Relaxed structures: Im-3m Na(110) on Cmcm BaPd(010)

10 cells of Na(110) on 6 of BaPd(010), with [1-12] along [20-1]; the film is strained by +1.6% and −3.3% in the plane and +1.3% along its normal. The learned potential PET-MAD placed the film on the substrate, for up to three pairs of terminations. DFT then relaxed up to 6 Å on each side of the interface, with the rest of the substrate held and the rest of the film rigid, and the same atoms of each slab alone.

The interface (Ba24Na40Pd24), relaxed in r2SCAN+rVV10:
88
Lattice="8.7894 4.611 0 -8.7894 9.2219 0 0 0 34.56" pbc="T T F"
Ba 2.198 1.16 6.763
Ba -2.197 5.771 6.763
Ba 2.198 5.771 6.763
Ba 6.592 5.771 6.763
Ba -2.197 10.382 6.763
Ba 2.198 10.382 6.763
Pd -0.003 3.467 7.743
Pd 4.391 3.467 7.743
Pd -4.398 8.078 7.743
Pd -0.003 8.078 7.743
Pd 4.391 8.078 7.743
Pd -0.003 12.689 7.743
Pd 0.003 1.16 9.244
Pd -4.391 5.771 9.244
Pd 0.003 5.771 9.244
Pd 4.398 5.771 9.244
Pd -4.392 10.382 9.244
Pd 0.003 10.382 9.244
Ba -2.2 3.462 10.082
Ba 2.195 3.462 10.082
Ba 6.59 3.462 10.082
Ba -6.594 8.073 10.082
Ba -2.2 8.073 10.082
Ba 2.195 8.073 10.082
Ba 4.392 5.764 12.623
Ba -0.002 10.375 12.649
Ba 0.016 1.136 12.653
Ba -4.398 5.758 12.681
Ba -0.019 5.781 12.655
Ba -4.396 10.38 12.684
Pd -2.207 3.443 13.444
Pd 2.2 3.475 13.445
Pd 6.599 3.468 13.466
Pd -6.574 8.056 13.475
Pd -2.221 8.079 13.475
Pd 2.184 8.063 13.467
Pd 2.213 1.172 15.144
Pd -2.215 5.741 15.146
Pd 6.64 5.742 15.133
Pd 2.144 5.786 15.135
Pd 2.239 10.32 15.146
Pd -2.242 10.427 15.138
Ba -0.001 3.453 15.793
Ba 4.367 3.565 15.871
Ba 4.419 7.961 15.868
Ba -4.395 8.061 15.936
Ba -0.091 8.138 15.864
Ba 0.087 12.612 15.863
Na 1.422 5.692 18.298
Na 7.353 5.827 18.31
Na 2.3 1.526 18.409
Na -2.314 5.361 18.416
Na 2.493 9.715 18.44
Na -2.514 10.993 18.427
Na 4.383 5.765 19.308
Na -4.423 8.047 19.648
Na -0.74 8.438 19.566
Na 0.693 12.256 19.557
Na 0.006 3.446 21.092
Na 3.42 3.74 21.812
Na 6.958 4.369 21.752
Na 1.825 7.112 21.752
Na 5.383 7.731 21.828
Na -5.383 6.039 21.993
Na -1.81 6.527 22.028
Na -6.99 9.558 22.019
Na -3.401 10.038 21.99
Na 0.005 10.35 22.176
Na -0.865 1.581 24.826
Na 2.65 2.042 24.826
Na -2.623 4.809 24.826
Na 0.893 5.27 24.826
Na 4.408 5.731 24.826
Na -4.381 8.036 24.826
Na -0.865 8.497 24.826
Na 2.65 8.958 24.826
Na -2.623 11.725 24.826
Na 0.893 12.186 24.826
Na 0.014 3.429 27.819
Na 3.53 3.89 27.819
Na 7.045 4.351 27.819
Na -5.26 6.196 27.819
Na -1.744 6.657 27.819
Na 1.772 7.118 27.819
Na 5.287 7.579 27.819
Na -7.018 9.424 27.819
Na -3.502 9.885 27.819
Na 0.014 10.346 27.819

The strained slab of Im-3m Na(110) alone (Na40), relaxed in r2SCAN+rVV10:
40
Lattice="8.7894 4.611 0 -8.7894 9.2219 0 0 0 22.4" pbc="T T F"
Na 2.691 2.034 6.744
Na 4.438 5.722 6.746
Na 2.685 8.948 6.749
Na -0.836 1.578 6.766
Na -2.588 4.805 6.754
Na 0.927 5.265 6.75
Na -4.345 8.025 6.764
Na -0.831 8.494 6.761
Na -2.59 11.719 6.778
Na 0.927 12.184 6.761
Na 0.035 3.428 9.705
Na 3.557 3.877 9.691
Na 7.069 4.343 9.7
Na -5.26 6.177 9.693
Na -1.728 6.649 9.698
Na 1.784 7.112 9.696
Na 5.308 7.567 9.691
Na -6.992 9.425 9.697
Na -3.474 9.861 9.705
Na 0.032 10.339 9.7
Na -0.864 1.579 12.662
Na 2.651 2.04 12.662
Na -2.622 4.807 12.662
Na 0.894 5.268 12.662
Na 4.409 5.729 12.662
Na -4.38 8.034 12.662
Na -0.864 8.495 12.662
Na 2.651 8.957 12.662
Na -2.622 11.723 12.662
Na 0.894 12.184 12.662
Na 0.015 3.427 15.656
Na 3.531 3.888 15.656
Na 7.046 4.349 15.656
Na -5.259 6.194 15.656
Na -1.743 6.655 15.656
Na 1.773 7.116 15.656
Na 5.288 7.577 15.656
Na -7.017 9.422 15.656
Na -3.501 9.883 15.656
Na 0.015 10.344 15.656
